Relaxed surfaces of PRuNi (F-43m)

Miller indices refer to the conventional cell with roughly a = 5.3 Å. A slab's termination, or an adsorbate's site, needn't be the most stable one. Unless it was free, the lattice is the bulk crystal's, which may come from another functional.

A (111) slab (3 Ni, 3 P and 3 Ru atoms), relaxed in RPBE with the first 5 atoms held:
9
Lattice="3.832 0 0 -1.916 3.3186 0 0 0 22.242" pbc="T T F"
Ru 1.916 1.106 6.044
P 0 0 6.724
Ni 0 2.212 7.558
Ru 0 0 9.089
P 0 2.212 9.871
Ni 1.916 1.106 10.663
Ru 0 2.212 12.22
P 1.916 1.106 13.011
Ni 0 0 13.607

A (111) slab with N added as an adsorbate (1 N, 9 Ni, 9 P and 9 Ru atoms), relaxed in RPBE with the first 15 atoms held:
28
Lattice="0 6.6372 0 -5.748 3.3186 0 0 0 22.242" pbc="T T F"
Ni 0 0 6.139
Ni -1.916 3.319 6.139
Ni -3.832 6.637 6.139
P -1.916 1.106 6.737
P -3.832 4.425 6.737
P 0 4.425 6.737
Ru -3.832 2.212 7.525
Ru 0 2.212 7.525
Ru -1.916 5.531 7.525
Ni -1.916 1.106 9.089
Ni -3.832 4.425 9.089
Ni 0 4.425 9.089
P -3.832 2.212 9.871
P 0 2.212 9.871
P -1.916 5.531 9.871
Ru -1.915 3.319 10.637
Ru -3.833 6.638 10.637
Ru 0 6.636 10.637
Ni 0 2.261 12.223
Ni -1.874 5.507 12.223
Ni -3.874 8.825 12.223
P 0 0.079 12.97
P -1.984 3.279 12.97
P -3.764 6.598 12.97
Ru -1.916 1.106 13.72
Ru -3.832 4.425 13.72
Ru 0 4.425 13.831
N 0 4.425 15.465

A (111) slab with N added as an adsorbate (1 N, 9 Ni, 9 P and 9 Ru atoms), relaxed in RPBE with the first 15 atoms held:
28
Lattice="0 6.6372 0 -5.748 3.3186 0 0 0 22.242" pbc="T T F"
Ni 0 0 6.139
Ni -1.916 3.319 6.139
Ni -3.832 6.637 6.139
P -1.916 1.106 6.737
P -3.832 4.425 6.737
P 0 4.425 6.737
Ru -3.832 2.212 7.525
Ru 0 2.212 7.525
Ru -1.916 5.531 7.525
Ni -1.916 1.106 9.089
Ni -3.832 4.425 9.089
Ni 0 4.425 9.089
P -3.832 2.212 9.871
P 0 2.212 9.871
P -1.916 5.531 9.871
Ru -0.049 0.028 10.651
Ru -1.867 3.347 10.651
Ru -3.832 6.581 10.651
Ni -3.832 2.212 12.056
Ni 0 2.212 12.573
Ni -1.916 5.531 12.573
P -0.045 0.026 12.944
P -1.871 3.345 12.944
P -3.832 6.585 12.944
Ru -2.455 1.417 14.087
Ru -3.832 3.803 14.087
Ru -5.209 8.055 14.087
N -3.832 2.212 15.233

A (111) slab with O added as an adsorbate (9 Ni, 1 O, 9 P and 9 Ru atoms), relaxed in RPBE with the first 15 atoms held:
28
Lattice="0 6.6372 0 -5.748 3.3186 0 0 0 22.242" pbc="T T F"
Ni 0 0 6.139
Ni -1.916 3.319 6.139
Ni -3.832 6.637 6.139
P -1.916 1.106 6.737
P -3.832 4.425 6.737
P 0 4.425 6.737
Ru -3.832 2.212 7.525
Ru 0 2.212 7.525
Ru -1.916 5.531 7.525
Ni -1.916 1.106 9.089
Ni -3.832 4.425 9.089
Ni 0 4.425 9.089
P -3.832 2.212 9.871
P 0 2.212 9.871
P -1.916 5.531 9.871
Ru -0.003 0.002 10.645
Ru -1.916 3.315 10.645
Ru -3.829 6.639 10.645
Ni -3.794 2.19 12.218
Ni -0.038 2.19 12.218
Ni -1.916 5.575 12.218
P -5.699 3.291 12.985
P -1.916 3.374 12.985
P -3.88 6.609 12.985
Ru -3.832 4.425 13.712
Ru 0 4.425 13.712
Ru -1.915 1.106 13.801
O -1.913 1.105 15.517

A (111) slab with O added as an adsorbate (9 Ni, 1 O, 9 P and 9 Ru atoms), relaxed in RPBE with the first 15 atoms held:
28
Lattice="0 6.6372 0 -5.748 3.3186 0 0 0 22.242" pbc="T T F"
Ru -1.916 1.106 6.044
Ru -3.832 4.425 6.044
Ru 0 4.425 6.044
P 0 0 6.724
P -1.916 3.319 6.724
P -3.832 6.637 6.724
Ni -3.832 2.212 7.558
Ni 0 2.212 7.558
Ni -1.916 5.531 7.558
Ru 0 0 9.089
Ru -1.916 3.319 9.089
Ru -3.832 6.637 9.089
P -3.832 2.212 9.871
P 0 2.212 9.871
P -1.916 5.531 9.871
Ni -3.81 4.438 10.596
Ni -0.007 4.411 10.668
Ni -1.931 7.744 10.668
Ru -3.883 2.332 12.198
Ru -5.67 5.427 12.198
Ru -1.964 5.503 12.247
P -0.013 4.386 12.961
P -1.956 7.752 12.961
P -3.807 4.439 13.272
Ni -1.825 3.246 13.592
Ni -3.849 6.753 13.592
Ni -0.113 6.572 13.752
O -4.375 4.111 14.749
